Relaxed structures from a DFT study of Hf on Mo's site beside a vacancy of S in free-standing monolayer 2H-MoS2

They can include metastable forms and reference structures, such as a clean host or a free molecule. Learned potentials proposed many of the starting structures, and made any amorphous part.

A slab (HfMo35S71, charge +1, net moment 1 μB), relaxed in r2SCAN+rVV10:
107
Lattice="19.0338 0 0 -9.5169 16.4837 0 0 0 19" pbc="T T F"
S 3.213 1.862 7.909
S 15.825 1.853 7.902
S 0 1.959 7.91
S -1.631 4.645 7.895
S 1.636 4.627 7.904
S -7.843 15.482 7.888
S 7.842 15.488 7.893
S 6.364 1.844 7.972
S 9.515 1.84 7.985
S 12.669 1.844 7.968
S 4.779 4.597 7.978
S 7.937 4.588 7.992
S 11.096 4.588 7.991
S 14.255 4.597 7.973
S -3.185 7.343 7.973
S 0.002 7.345 7.957
S 3.186 7.34 7.973
S 6.352 7.328 7.992
S 9.517 7.326 7.999
S 12.683 7.33 7.991
S -4.75 10.06 7.986
S -1.585 10.074 7.976
S 1.584 10.072 7.976
S 4.75 10.058 7.984
S 7.931 10.061 7.99
S 11.104 10.061 7.991
S -6.299 12.771 7.97
S -3.153 12.809 7.974
S -0.002 12.815 7.976
S 3.15 12.806 7.971
S 6.3 12.769 7.965
S 9.519 12.806 7.982
S -4.709 15.561 7.957
S -1.571 15.566 7.972
S 1.566 15.565 7.971
S 4.698 15.552 7.95
Hf 0.017 0.019 9.379
Mo -1.613 2.832 9.4
Mo 1.615 2.81 9.42
Mo 3.201 0.02 9.468
Mo 6.365 0.004 9.522
Mo 9.516 0.001 9.536
Mo 12.666 0.007 9.518
Mo 15.818 0.001 9.462
Mo 14.279 2.75 9.51
Mo 4.763 2.754 9.518
Mo 7.933 2.755 9.543
Mo 11.101 2.752 9.541
Mo -3.18 5.509 9.52
Mo 0.003 5.48 9.473
Mo 3.178 5.511 9.525
Mo 6.35 5.5 9.548
Mo 12.685 5.5 9.545
Mo -4.757 8.239 9.546
Mo -1.587 8.24 9.527
Mo 1.588 8.239 9.527
Mo 4.757 8.238 9.545
Mo -6.334 10.969 9.543
Mo -3.164 10.983 9.539
Mo 0 10.984 9.534
Mo 3.164 10.983 9.537
Mo 6.333 10.968 9.541
Mo 9.518 10.991 9.541
Mo -7.871 13.697 9.509
Mo -4.736 13.73 9.523
Mo -1.58 13.735 9.533
Mo 1.578 13.733 9.532
Mo 4.736 13.726 9.519
Mo 7.87 13.7 9.505
Mo 9.518 5.497 9.554
Mo 7.93 8.242 9.554
Mo 11.104 8.24 9.554
S 3.107 1.848 11.016
S 15.94 1.843 11.002
S -1.557 4.549 11.03
S 1.562 4.546 11.034
S -7.885 15.572 11.03
S 7.881 15.575 11.017
S 6.338 1.832 11.084
S 9.517 1.832 11.097
S 12.701 1.834 11.079
S 4.753 4.578 11.084
S 7.931 4.579 11.108
S 11.106 4.577 11.105
S 14.283 4.574 11.079
S -3.163 7.322 11.091
S 0.001 7.296 11.062
S 3.164 7.325 11.094
S 6.342 7.326 11.109
S 9.517 7.327 11.112
S 12.693 7.325 11.108
S -4.745 10.066 11.102
S -1.579 10.064 11.092
S 1.58 10.064 11.091
S 4.745 10.066 11.101
S 7.93 10.077 11.103
S 11.103 10.076 11.104
S -6.314 12.807 11.083
S -3.162 12.821 11.091
S 0 12.817 11.091
S 3.161 12.819 11.089
S 6.314 12.805 11.081
S 9.517 12.846 11.06
S -4.753 15.587 11.054
S -1.583 15.569 11.091
S 1.582 15.568 11.088
S 4.744 15.58 11.05

A slab (HfMo35S71, charge +1, net moment 5 μB), relaxed in r2SCAN+rVV10:
107
Lattice="19.0338 0 0 -9.5169 16.4837 0 0 0 19" pbc="T T F"
S 3.252 1.808 7.892
S 15.781 1.808 7.888
S 0 1.937 7.941
S -1.613 4.683 7.873
S 1.613 4.682 7.876
S -7.852 15.503 7.935
S 7.852 15.503 7.934
S 6.376 1.835 7.975
S 9.515 1.835 7.989
S 12.656 1.835 7.972
S 4.785 4.598 7.967
S 7.941 4.586 7.996
S 11.09 4.586 7.994
S 14.247 4.598 7.962
S 6.353 7.336 8.001
S 9.516 7.333 8.009
S 12.679 7.337 7.998
S -3.191 7.359 7.973
S 0 7.371 7.962
S 3.191 7.358 7.976
S -4.757 10.074 8
S -1.586 10.084 7.991
S 1.585 10.084 7.992
S 4.756 10.073 8.002
S 7.932 10.068 8.014
S 11.1 10.069 8.013
S -6.32 12.785 7.996
S -3.159 12.808 7.996
S -0.001 12.818 7.993
S 3.158 12.808 7.996
S 6.32 12.785 7.996
S 9.517 12.811 8.012
S -4.698 15.54 7.969
S 4.697 15.54 7.966
S -1.569 15.56 7.987
S 1.567 15.56 7.986
Mo 1.696 2.833 9.357
Mo 17.337 2.835 9.354
Hf 0 0.011 9.474
Mo 6.368 0.002 9.537
Mo 9.516 0.003 9.549
Mo 12.665 0.002 9.534
Mo 4.767 2.747 9.509
Mo 7.937 2.749 9.549
Mo 11.096 2.75 9.546
Mo 14.265 2.748 9.504
Mo -3.18 5.511 9.502
Mo -0.001 5.513 9.476
Mo 3.179 5.511 9.506
Mo 6.35 5.499 9.547
Mo 12.683 5.499 9.543
Mo -1.59 8.247 9.535
Mo 1.589 8.247 9.536
Mo -4.741 13.729 9.548
Mo 4.74 13.729 9.547
Mo -6.277 16.469 9.501
Mo 6.277 16.469 9.498
Mo 9.516 5.5 9.56
Mo -4.761 8.247 9.553
Mo 4.76 8.247 9.556
Mo 7.929 8.24 9.569
Mo 11.103 8.24 9.567
Mo -6.337 10.976 9.565
Mo -3.166 10.984 9.558
Mo -0.001 10.991 9.553
Mo 3.165 10.984 9.559
Mo 6.336 10.976 9.567
Mo 9.516 10.991 9.57
Mo -7.891 13.7 9.551
Mo -1.58 13.733 9.553
Mo 1.579 13.733 9.552
Mo 7.89 13.701 9.551
S 3.115 1.835 11.023
S 15.917 1.836 11.019
S -1.568 4.539 11.015
S 1.565 4.539 11.017
S 6.335 1.839 11.09
S 9.517 1.834 11.109
S 12.699 1.84 11.087
S 4.746 4.575 11.075
S 7.928 4.578 11.111
S 11.106 4.578 11.109
S 14.287 4.575 11.07
S -3.167 7.314 11.091
S -0.001 7.31 11.073
S 3.165 7.314 11.094
S 6.339 7.32 11.117
S 9.517 7.324 11.125
S 12.694 7.319 11.114
S -4.748 10.065 11.12
S -1.581 10.063 11.109
S 1.58 10.064 11.11
S 4.747 10.066 11.122
S 7.928 10.07 11.127
S 11.105 10.069 11.126
S -6.319 12.807 11.116
S -3.162 12.817 11.112
S 0 12.819 11.114
S 3.161 12.818 11.112
S 6.318 12.808 11.116
S 9.516 12.835 11.105
S -7.865 15.578 11.092
S -4.728 15.572 11.089
S -1.579 15.57 11.107
S 1.58 15.571 11.105
S 4.727 15.573 11.087
S 7.864 15.579 11.09

A slab (HfMo35S71, charge +1, net moment 1 μB), relaxed in HSE06:
107
Lattice="18.902 0 0 -9.451 16.3696 0 0 0 19" pbc="T T F"
S 15.715 1.833 7.915
S 3.193 1.854 7.932
S 0.001 1.954 7.911
S -1.617 4.628 7.892
S 1.63 4.587 7.915
S -7.779 15.37 7.893
S 7.777 15.384 7.905
S 6.32 1.833 7.989
S 9.448 1.829 7.998
S 12.579 1.833 7.979
S 4.747 4.567 7.991
S 7.883 4.558 8.005
S 11.019 4.558 8.002
S 14.156 4.567 7.979
S -3.164 7.298 7.982
S 0.005 7.297 7.968
S 3.165 7.29 7.984
S 6.309 7.279 8.004
S 9.452 7.277 8.01
S 12.595 7.282 8.002
S -4.717 9.995 7.998
S -1.574 10.009 7.987
S 1.573 10.006 7.987
S 4.717 9.99 7.995
S 7.876 9.993 8.001
S 11.028 9.994 8.002
S -6.252 12.686 7.979
S -3.134 12.726 7.989
S -0.003 12.73 7.99
S 3.127 12.719 7.984
S 6.255 12.682 7.971
S 9.456 12.72 7.998
S 4.657 15.44 7.956
S -4.682 15.461 7.973
S -1.564 15.462 7.987
S 1.552 15.46 7.985
Hf 0.035 0.015 9.398
Mo -1.603 2.843 9.392
Mo 1.611 2.794 9.435
Mo 3.18 0.031 9.484
Mo 6.319 0.007 9.532
Mo 9.448 0.005 9.542
Mo 12.579 0.007 9.523
Mo 4.735 2.741 9.528
Mo 7.88 2.738 9.549
Mo 11.025 2.735 9.545
Mo 14.179 2.736 9.51
Mo 0.005 5.444 9.476
Mo -3.156 5.473 9.518
Mo 3.156 5.475 9.529
Mo 12.6 5.464 9.546
Mo -4.725 8.185 9.548
Mo -1.575 8.186 9.528
Mo 1.579 8.185 9.53
Mo 4.725 8.183 9.548
Mo -6.289 10.897 9.548
Mo -3.142 10.911 9.544
Mo 0 10.911 9.539
Mo 3.142 10.908 9.541
Mo 6.289 10.895 9.544
Mo 9.452 10.911 9.546
Mo -7.806 13.595 9.519
Mo -4.707 13.639 9.531
Mo -1.57 13.644 9.54
Mo 1.566 13.641 9.538
Mo 4.703 13.632 9.524
Mo 7.807 13.595 9.512
Mo 6.235 16.359 9.47
Mo 6.308 5.465 9.553
Mo 9.452 5.462 9.558
Mo 7.876 8.186 9.557
Mo 11.028 8.185 9.557
S 3.098 1.841 11.024
S 15.83 1.829 10.992
S -1.546 4.529 11.031
S 1.555 4.524 11.037
S 7.813 15.462 11.025
S 6.298 1.824 11.086
S 9.453 1.823 11.096
S 12.615 1.825 11.075
S 11.031 4.549 11.1
S 14.186 4.545 11.074
S 4.723 4.553 11.084
S 7.878 4.551 11.105
S 0.003 7.248 11.056
S -3.141 7.273 11.084
S 3.143 7.277 11.089
S 6.299 7.278 11.105
S 9.452 7.278 11.108
S 12.606 7.275 11.103
S -4.712 9.998 11.098
S -1.569 9.996 11.088
S 1.57 9.996 11.087
S 4.713 9.998 11.096
S 7.874 10.007 11.1
S 11.027 10.006 11.101
S -6.265 12.716 11.088
S -3.141 12.735 11.089
S -0.001 12.73 11.089
S 3.138 12.731 11.085
S 6.267 12.715 11.084
S 9.453 12.755 11.057
S -7.821 15.451 11.052
S -4.721 15.482 11.06
S -1.573 15.464 11.091
S 1.57 15.463 11.086
S 4.701 15.467 11.057

A slab (HfMo35S71, charge +1, net moment 3 μB), relaxed in HSE06:
107
Lattice="18.902 0 0 -9.451 16.3696 0 0 0 19" pbc="T T F"
S 3.18 1.835 7.943
S 15.722 1.834 7.943
S 0 1.94 7.944
S -1.621 4.614 7.909
S 1.622 4.613 7.91
S -7.76 15.387 7.889
S 7.76 15.387 7.889
S 6.319 1.832 7.991
S 9.451 1.827 8.004
S 12.583 1.832 7.991
S 4.745 4.563 7.992
S 7.882 4.555 8.009
S 11.02 4.555 8.009
S 14.157 4.563 7.992
S -3.165 7.295 7.989
S 0 7.3 7.976
S 3.165 7.295 7.989
S 6.308 7.279 8.006
S 9.451 7.274 8.011
S 12.595 7.279 8.006
S -4.719 9.995 7.998
S -1.575 10.009 7.993
S 1.575 10.009 7.993
S 4.719 9.995 7.998
S 7.872 9.99 8.004
S 11.03 9.99 8.004
S -6.276 12.692 7.987
S -3.135 12.721 7.993
S 0 12.729 7.996
S 3.135 12.721 7.993
S 6.276 12.692 7.987
S 9.451 12.701 7.98
S -4.663 15.442 7.973
S 4.663 15.442 7.972
S -1.559 15.46 7.996
S 1.559 15.46 7.996
Mo -1.6 2.845 9.43
Mo 1.6 2.844 9.431
Hf 9.45 16.317 9.402
Mo 6.319 0.008 9.537
Mo 12.583 0.007 9.537
Mo 4.727 2.735 9.528
Mo 14.175 2.735 9.527
Mo 0 5.448 9.487
Mo -3.156 5.474 9.532
Mo 3.156 5.474 9.532
Mo -1.578 8.188 9.535
Mo 1.578 8.188 9.535
Mo -6.288 10.896 9.548
Mo -3.146 10.909 9.548
Mo 0 10.911 9.545
Mo 3.146 10.909 9.548
Mo 6.288 10.896 9.548
Mo 9.451 10.905 9.545
Mo -4.709 13.634 9.535
Mo -1.57 13.639 9.546
Mo 1.57 13.639 9.546
Mo 4.709 13.634 9.534
Mo 7.863 13.604 9.515
Mo 11.039 13.605 9.515
Mo -6.241 16.357 9.49
Mo 6.24 16.357 9.49
Mo 9.451 0.004 9.55
Mo 7.878 2.734 9.553
Mo 11.024 2.734 9.553
Mo 6.303 5.463 9.554
Mo 9.451 5.46 9.561
Mo 12.599 5.463 9.554
Mo -4.726 8.186 9.552
Mo 4.727 8.186 9.552
Mo 7.877 8.182 9.559
Mo 11.025 8.182 9.559
S 3.08 1.829 11.014
S 15.823 1.829 11.014
S 6.292 1.825 11.09
S 9.451 1.822 11.103
S 12.61 1.825 11.089
S -1.551 4.542 11.053
S 1.551 4.542 11.053
S 4.72 4.547 11.085
S 7.874 4.55 11.106
S 11.028 4.55 11.106
S 14.182 4.547 11.085
S -3.145 7.279 11.092
S 0 7.256 11.064
S 3.146 7.279 11.092
S 6.3 7.278 11.106
S 9.451 7.277 11.111
S 12.603 7.278 11.106
S -4.717 10 11.103
S -1.571 9.998 11.093
S 1.572 9.998 11.093
S 4.718 10 11.103
S 7.874 10.004 11.1
S 11.028 10.004 11.1
S -6.293 12.722 11.081
S -3.145 12.73 11.094
S 0 12.728 11.097
S 3.146 12.73 11.094
S 6.293 12.722 11.081
S 9.451 12.735 11.073
S -7.812 15.462 11.057
S -4.704 15.463 11.072
S -1.571 15.461 11.095
S 1.572 15.461 11.095
S 4.704 15.463 11.072
S 7.812 15.462 11.057

A slab (HfMo35S71, charge +1, net moment 1 μB), relaxed in HSE06:
107
Lattice="18.902 0 0 -9.451 16.3696 0 0 0 19" pbc="T T F"
S 3.189 1.848 7.941
S 15.714 1.831 7.935
S -1.62 4.626 7.913
S 1.633 4.617 7.926
S -7.755 15.371 7.88
S 7.746 15.368 7.879
S 6.325 1.834 7.991
S 9.452 1.828 8.008
S 12.58 1.832 7.992
S 0.008 1.945 7.98
S 4.75 4.568 8.001
S 7.885 4.559 8.016
S 11.021 4.557 8.015
S 14.157 4.566 7.997
S -3.165 7.298 7.999
S 0.002 7.3 7.987
S 3.167 7.296 8.001
S 6.309 7.281 8.017
S 9.453 7.275 8.021
S 12.596 7.28 8.016
S -4.718 9.994 8.008
S -1.576 10.007 8.003
S 1.573 10.005 8.003
S 4.716 9.991 8.008
S 7.873 9.987 8.013
S 11.032 9.988 8.012
S -6.271 12.685 7.991
S -3.136 12.719 7.999
S -0.003 12.727 8.003
S 3.13 12.715 7.998
S 6.265 12.68 7.988
S 9.451 12.696 7.985
S -4.662 15.445 7.971
S 4.654 15.436 7.971
S -1.559 15.458 7.997
S 1.555 15.457 7.997
Mo -1.611 2.847 9.425
Mo 1.613 2.84 9.439
Hf 9.444 16.299 9.37
Mo 3.204 -0.001 9.479
Mo 6.321 0.01 9.536
Mo 12.579 0.006 9.537
Mo 4.736 2.736 9.53
Mo 14.176 2.733 9.527
Mo 0.003 5.448 9.497
Mo -3.156 5.474 9.538
Mo 3.161 5.478 9.547
Mo -1.578 8.187 9.546
Mo 1.579 8.186 9.547
Mo -7.854 13.605 9.514
Mo -4.71 13.635 9.537
Mo 4.705 13.629 9.536
Mo 7.849 13.595 9.513
Mo 6.234 16.355 9.483
Mo 9.45 0.004 9.553
Mo 7.88 2.736 9.557
Mo 11.024 2.734 9.557
Mo 6.308 5.465 9.564
Mo 9.454 5.46 9.57
Mo 12.6 5.462 9.561
Mo -4.725 8.186 9.563
Mo 4.727 8.185 9.564
Mo 7.879 8.183 9.569
Mo 11.026 8.182 9.569
Mo -6.287 10.895 9.557
Mo -3.146 10.909 9.557
Mo -0.002 10.91 9.554
Mo 3.143 10.906 9.556
Mo 6.285 10.892 9.556
Mo 9.452 10.905 9.552
Mo -1.572 13.64 9.551
Mo 1.567 13.638 9.551
S 3.087 1.836 11.017
S 15.82 1.822 11.012
S -7.82 15.472 11.043
S 7.808 15.456 11.04
S 6.297 1.823 11.093
S 9.452 1.821 11.106
S 12.611 1.823 11.09
S -1.551 4.534 11.058
S 1.557 4.542 11.06
S 4.727 4.545 11.093
S 7.878 4.548 11.114
S 11.03 4.547 11.113
S 14.184 4.543 11.09
S -3.145 7.276 11.102
S 0 7.253 11.075
S 3.148 7.281 11.106
S 6.302 7.278 11.118
S 9.453 7.276 11.121
S 12.604 7.275 11.116
S -4.717 10.001 11.113
S -1.572 9.998 11.104
S 1.57 9.997 11.104
S 4.716 10 11.113
S 7.875 10.006 11.109
S 11.028 10.005 11.11
S -6.292 12.725 11.085
S -3.148 12.733 11.1
S -0.003 12.73 11.103
S 3.142 12.73 11.099
S 6.287 12.719 11.085
S 9.449 12.742 11.072
S -4.713 15.473 11.065
S -1.574 15.463 11.098
S 1.57 15.461 11.098
S 4.702 15.462 11.068

A slab (HfMo35S71, net moment 2 μB), relaxed in HSE06:
107
Lattice="18.902 0 0 -9.451 16.3696 0 0 0 19" pbc="T T F"
S 3.19 1.847 7.924
S 15.712 1.847 7.924
S 0 1.931 7.897
S -1.62 4.585 7.906
S 1.62 4.585 7.906
S -7.794 15.383 7.909
S 7.794 15.383 7.909
S 6.318 1.83 7.985
S 9.451 1.828 7.999
S 12.584 1.83 7.985
S 4.744 4.564 7.986
S 7.882 4.556 8.003
S 11.02 4.556 8.003
S 14.158 4.564 7.986
S -3.161 7.288 7.979
S 0 7.287 7.963
S 3.161 7.288 7.979
S 6.307 7.28 8.001
S 9.451 7.278 8.009
S 12.595 7.28 8.001
S -4.718 9.994 7.994
S -1.574 10.005 7.982
S 1.574 10.005 7.982
S 4.718 9.994 7.994
S 7.875 9.998 8.001
S 11.026 9.998 8.001
S -6.257 12.691 7.977
S -3.133 12.725 7.984
S 0 12.73 7.986
S 3.133 12.725 7.984
S 6.257 12.691 7.977
S 9.451 12.73 8.004
S -4.684 15.457 7.969
S -1.561 15.461 7.984
S 1.561 15.461 7.984
S 4.684 15.457 7.969
Hf 0 0.034 9.431
Mo -1.603 2.786 9.415
Mo 1.603 2.786 9.415
Mo 3.18 0.027 9.482
Mo 6.318 0.004 9.528
Mo 9.451 0.002 9.54
Mo 12.583 0.004 9.528
Mo 15.721 0.027 9.481
Mo 4.728 2.738 9.52
Mo 7.877 2.735 9.546
Mo 11.025 2.735 9.546
Mo 14.174 2.738 9.52
Mo 0 5.435 9.472
Mo -3.151 5.47 9.52
Mo 3.151 5.47 9.52
Mo 6.304 5.463 9.547
Mo 12.598 5.463 9.547
Mo -4.722 8.182 9.544
Mo -1.576 8.182 9.523
Mo 1.576 8.182 9.523
Mo 4.722 8.182 9.544
Mo -6.288 10.899 9.544
Mo -3.141 10.909 9.538
Mo 0 10.909 9.533
Mo 3.141 10.909 9.538
Mo 6.287 10.899 9.544
Mo 9.451 10.914 9.546
Mo -7.805 13.604 9.521
Mo -4.706 13.636 9.527
Mo -1.569 13.642 9.535
Mo 1.569 13.642 9.535
Mo 4.706 13.636 9.527
Mo 7.805 13.604 9.522
Mo 9.451 5.461 9.555
Mo 7.874 8.188 9.554
Mo 11.028 8.188 9.554
S 3.086 1.837 11.018
S 15.815 1.837 11.018
S -1.548 4.513 11.027
S 1.548 4.514 11.027
S 0 7.24 11.048
S 6.291 1.821 11.08
S 9.451 1.82 11.092
S 12.611 1.821 11.08
S 4.716 4.549 11.077
S 7.873 4.549 11.1
S 11.029 4.549 11.1
S 14.186 4.549 11.077
S -3.138 7.271 11.081
S 3.138 7.271 11.081
S 6.295 7.277 11.099
S 9.451 7.279 11.103
S 12.607 7.277 11.099
S -4.711 9.997 11.092
S -1.568 9.993 11.081
S 1.568 9.993 11.081
S 4.711 9.997 11.092
S 7.873 10.009 11.098
S 11.028 10.009 11.098
S -6.263 12.717 11.087
S -3.139 12.733 11.083
S 0 12.728 11.084
S 3.139 12.733 11.084
S 6.263 12.717 11.087
S 9.451 12.759 11.057
S -7.819 15.454 11.054
S -4.721 15.479 11.056
S -1.573 15.461 11.085
S 1.573 15.461 11.085
S 4.721 15.479 11.056
S 7.819 15.454 11.054

A slab (HfMo35S71), relaxed in HSE06:
107
Lattice="18.902 0 0 -9.451 16.3696 0 0 0 19" pbc="T T F"
S 3.218 1.847 7.937
S 15.684 1.846 7.937
S -1.641 4.612 7.941
S 1.641 4.612 7.941
S -7.744 15.339 7.858
S 7.744 15.339 7.858
S 6.33 1.834 8.003
S 9.451 1.828 8.023
S 12.572 1.834 8.003
S 4.753 4.576 8.019
S 7.884 4.562 8.035
S 11.017 4.562 8.035
S 14.149 4.576 8.019
S -3.165 7.298 8.019
S 0 7.285 8.006
S 3.165 7.298 8.019
S 6.308 7.284 8.04
S 9.451 7.28 8.045
S 12.594 7.284 8.04
S -4.715 9.99 8.028
S -1.573 10 8.021
S 1.572 10 8.02
S 4.715 9.99 8.028
S 7.871 9.989 8.034
S 11.03 9.989 8.034
S -6.26 12.675 7.997
S -3.132 12.715 8.011
S 0 12.722 8.016
S 3.132 12.716 8.011
S 6.26 12.675 7.997
S 9.451 12.695 8.008
S -4.667 15.445 7.978
S 4.666 15.445 7.978
S -1.557 15.455 8.006
S 1.557 15.455 8.006
S 0 1.9 8.146
Mo 1.649 2.823 9.441
Mo 17.253 2.823 9.441
Hf 9.451 16.209 9.367
Mo 3.195 0.022 9.472
Mo 6.322 0.004 9.543
Mo 12.579 0.004 9.543
Mo 15.707 0.022 9.472
Mo 4.744 2.74 9.54
Mo 14.158 2.74 9.54
Mo 0 5.434 9.517
Mo -7.832 13.592 9.523
Mo -4.709 13.631 9.545
Mo 4.709 13.631 9.545
Mo 7.831 13.592 9.523
Mo 9.451 0 9.563
Mo 7.881 2.736 9.572
Mo 11.021 2.736 9.572
Mo -3.16 5.483 9.562
Mo 3.16 5.483 9.562
Mo 6.309 5.467 9.583
Mo 9.451 5.462 9.59
Mo 12.593 5.467 9.583
Mo -4.724 8.186 9.585
Mo -1.578 8.182 9.565
Mo 1.577 8.182 9.565
Mo 4.724 8.186 9.585
Mo 7.875 8.186 9.592
Mo 11.026 8.186 9.592
Mo -6.283 10.896 9.575
Mo -3.142 10.907 9.573
Mo 0 10.907 9.57
Mo 3.141 10.907 9.572
Mo 6.283 10.896 9.575
Mo 9.451 10.904 9.571
Mo -1.569 13.638 9.562
Mo 1.569 13.638 9.562
S 3.111 1.828 11.034
S 15.791 1.828 11.034
S 6.298 1.817 11.102
S 9.451 1.817 11.118
S 12.604 1.817 11.102
S -1.564 4.525 11.072
S 1.563 4.525 11.073
S 4.726 4.545 11.108
S 7.876 4.546 11.133
S 11.026 4.546 11.133
S 14.176 4.545 11.108
S 0 7.239 11.09
S -3.144 7.279 11.126
S 3.144 7.279 11.126
S 6.299 7.279 11.138
S 9.451 7.279 11.142
S 12.603 7.279 11.138
S -4.713 10.004 11.131
S -1.569 9.996 11.12
S 1.569 9.996 11.12
S 4.713 10.004 11.131
S 7.873 10.012 11.13
S 11.028 10.012 11.13
S -6.281 12.725 11.103
S -3.146 12.737 11.11
S 0 12.731 11.114
S 3.146 12.736 11.11
S 6.281 12.725 11.103
S 9.451 12.753 11.076
S -7.814 15.459 11.057
S -4.727 15.48 11.061
S -1.575 15.461 11.107
S 1.575 15.461 11.107
S 4.727 15.48 11.061
S 7.814 15.459 11.057

A slab (HfMo35S71), relaxed in HSE06:
107
Lattice="18.902 0 0 -9.451 16.3696 0 0 0 19" pbc="T T F"
S 3.191 1.845 7.925
S 15.711 1.848 7.92
S 0 1.935 7.894
S -1.619 4.587 7.907
S 1.62 4.586 7.909
S -7.792 15.379 7.904
S 7.794 15.38 7.902
S 6.318 1.83 7.986
S 9.45 1.828 7.999
S 12.583 1.831 7.983
S 4.744 4.563 7.989
S 7.881 4.556 8.005
S 11.019 4.557 8.004
S 14.158 4.565 7.985
S -3.161 7.289 7.981
S 0.001 7.288 7.965
S 3.161 7.288 7.982
S 6.306 7.28 8.004
S 9.451 7.278 8.012
S 12.595 7.28 8.003
S -4.717 9.993 7.996
S -1.573 10.005 7.984
S 1.574 10.005 7.984
S 4.718 9.993 7.997
S 7.875 9.997 8.003
S 11.026 9.997 8.003
S -6.255 12.689 7.976
S -3.133 12.724 7.985
S 0 12.73 7.987
S 3.133 12.724 7.984
S 6.256 12.689 7.975
S 9.451 12.729 8.005
S -4.684 15.457 7.967
S -1.562 15.461 7.985
S 1.561 15.46 7.983
S 4.684 15.456 7.965
Hf 0 0.035 9.417
Mo -1.604 2.786 9.413
Mo 1.603 2.786 9.415
Mo 3.179 0.026 9.48
Mo 6.318 0.003 9.528
Mo 9.451 0.002 9.54
Mo 12.584 0.004 9.525
Mo 15.722 0.028 9.475
Mo 4.728 2.737 9.522
Mo 7.877 2.735 9.547
Mo 11.025 2.736 9.546
Mo 14.173 2.739 9.518
Mo 0 5.435 9.474
Mo -3.151 5.47 9.521
Mo 3.15 5.469 9.523
Mo 12.598 5.463 9.548
Mo -4.722 8.182 9.546
Mo -1.576 8.182 9.525
Mo 1.576 8.182 9.526
Mo 4.722 8.182 9.547
Mo -6.288 10.899 9.546
Mo -3.141 10.909 9.539
Mo 0 10.909 9.535
Mo 3.141 10.909 9.539
Mo 6.288 10.899 9.546
Mo 9.451 10.913 9.547
Mo -7.803 13.602 9.52
Mo -4.707 13.636 9.527
Mo -1.569 13.642 9.536
Mo 1.569 13.642 9.535
Mo 4.707 13.636 9.525
Mo 7.803 13.603 9.519
Mo 6.304 5.463 9.55
Mo 9.451 5.461 9.558
Mo 7.874 8.187 9.557
Mo 11.028 8.187 9.557
S 3.084 1.835 11.017
S 15.815 1.837 11.016
S -1.548 4.511 11.029
S 1.547 4.511 11.028
S 7.822 15.457 11.047
S 6.291 1.82 11.081
S 9.452 1.82 11.092
S 12.611 1.821 11.078
S 4.715 4.547 11.079
S 7.873 4.548 11.102
S 11.029 4.548 11.1
S 14.186 4.548 11.077
S 0 7.24 11.051
S -3.138 7.27 11.083
S 3.138 7.27 11.085
S 6.295 7.277 11.102
S 9.451 7.279 11.106
S 12.607 7.277 11.101
S -4.711 9.997 11.094
S -1.568 9.993 11.083
S 1.568 9.994 11.083
S 4.711 9.998 11.094
S 7.873 10.01 11.1
S 11.028 10.009 11.1
S -6.263 12.717 11.088
S -3.14 12.733 11.084
S 0 12.729 11.084
S 3.141 12.734 11.083
S 6.263 12.719 11.087
S 9.45 12.76 11.056
S -7.825 15.453 11.05
S -4.723 15.479 11.057
S -1.573 15.461 11.085
S 1.574 15.462 11.084
S 4.724 15.481 11.052

A slab (HfMo35S71, charge +2), relaxed in HSE06:
107
Lattice="18.902 0 0 -9.451 16.3696 0 0 0 19" pbc="T T F"
S 3.23 1.863 7.915
S 15.673 1.863 7.914
S -1.649 4.613 7.915
S 1.65 4.612 7.915
S -7.758 15.345 7.892
S 7.76 15.345 7.893
S 6.335 1.839 7.978
S 9.451 1.833 7.993
S 12.567 1.839 7.978
S 4.762 4.579 7.991
S 7.889 4.564 8
S 11.014 4.564 8
S 14.141 4.579 7.991
S -3.168 7.299 7.983
S 0 7.277 7.977
S 3.169 7.298 7.983
S 6.31 7.283 8.001
S 9.451 7.283 8.012
S 12.592 7.283 8.001
S -4.715 9.989 7.995
S -1.57 9.997 7.984
S 1.571 9.998 7.983
S 4.715 9.989 7.995
S 7.878 9.991 7.999
S 11.024 9.992 8
S -6.232 12.666 7.967
S -3.123 12.718 7.979
S 0 12.725 7.982
S 3.124 12.718 7.978
S 6.233 12.666 7.967
S 9.452 12.727 7.998
S -4.663 15.459 7.961
S -1.553 15.46 7.975
S 1.554 15.46 7.975
S 4.664 15.459 7.962
S 0 1.93 8.129
Mo 1.682 2.825 9.427
Mo 17.221 2.825 9.427
Hf 9.454 16.28 9.396
Mo 3.192 0.026 9.463
Mo 6.335 0.007 9.521
Mo 9.451 0.005 9.534
Mo 12.568 0.008 9.521
Mo 15.712 0.026 9.463
Mo 4.754 2.745 9.522
Mo 7.884 2.741 9.544
Mo 11.019 2.741 9.544
Mo 14.149 2.745 9.522
Mo 0.001 5.427 9.49
Mo -3.167 5.49 9.534
Mo 3.168 5.49 9.534
Mo -1.58 8.181 9.531
Mo 1.581 8.181 9.531
Mo -3.135 10.906 9.538
Mo 0 10.907 9.534
Mo 3.135 10.906 9.538
Mo 6.292 10.889 9.543
Mo 9.451 10.924 9.544
Mo 12.611 10.89 9.543
Mo -7.769 13.574 9.508
Mo -4.697 13.637 9.518
Mo -1.566 13.642 9.53
Mo 1.567 13.641 9.53
Mo 4.697 13.636 9.518
Mo 7.77 13.576 9.508
Mo 6.319 5.471 9.552
Mo 9.451 5.466 9.558
Mo 12.584 5.471 9.552
Mo -4.728 8.187 9.55
Mo 4.728 8.186 9.55
Mo 7.872 8.189 9.558
Mo 11.031 8.189 9.558
S 3.127 1.836 11.02
S 15.777 1.837 11.02
S -1.579 4.536 11.039
S 1.58 4.536 11.04
S 9.452 12.769 11.043
S -7.796 15.431 11.03
S 7.797 15.431 11.029
S -4.707 15.484 11.042
S 4.708 15.484 11.041
S 6.312 1.821 11.079
S 9.452 1.822 11.092
S 12.591 1.821 11.079
S 4.737 4.557 11.081
S 7.882 4.552 11.106
S 11.021 4.552 11.106
S 14.165 4.557 11.081
S 0 7.239 11.059
S -3.149 7.287 11.095
S 3.15 7.287 11.095
S 6.301 7.282 11.108
S 9.451 7.283 11.108
S 12.602 7.282 11.108
S -4.709 10 11.096
S -1.565 9.994 11.087
S 1.566 9.994 11.087
S 4.71 10.001 11.095
S 7.877 10.009 11.101
S 11.025 10.01 11.1
S -6.243 12.705 11.083
S -3.132 12.733 11.08
S 0.001 12.73 11.082
S 3.133 12.733 11.081
S 6.244 12.705 11.082
S -1.566 15.461 11.083
S 1.567 15.461 11.083
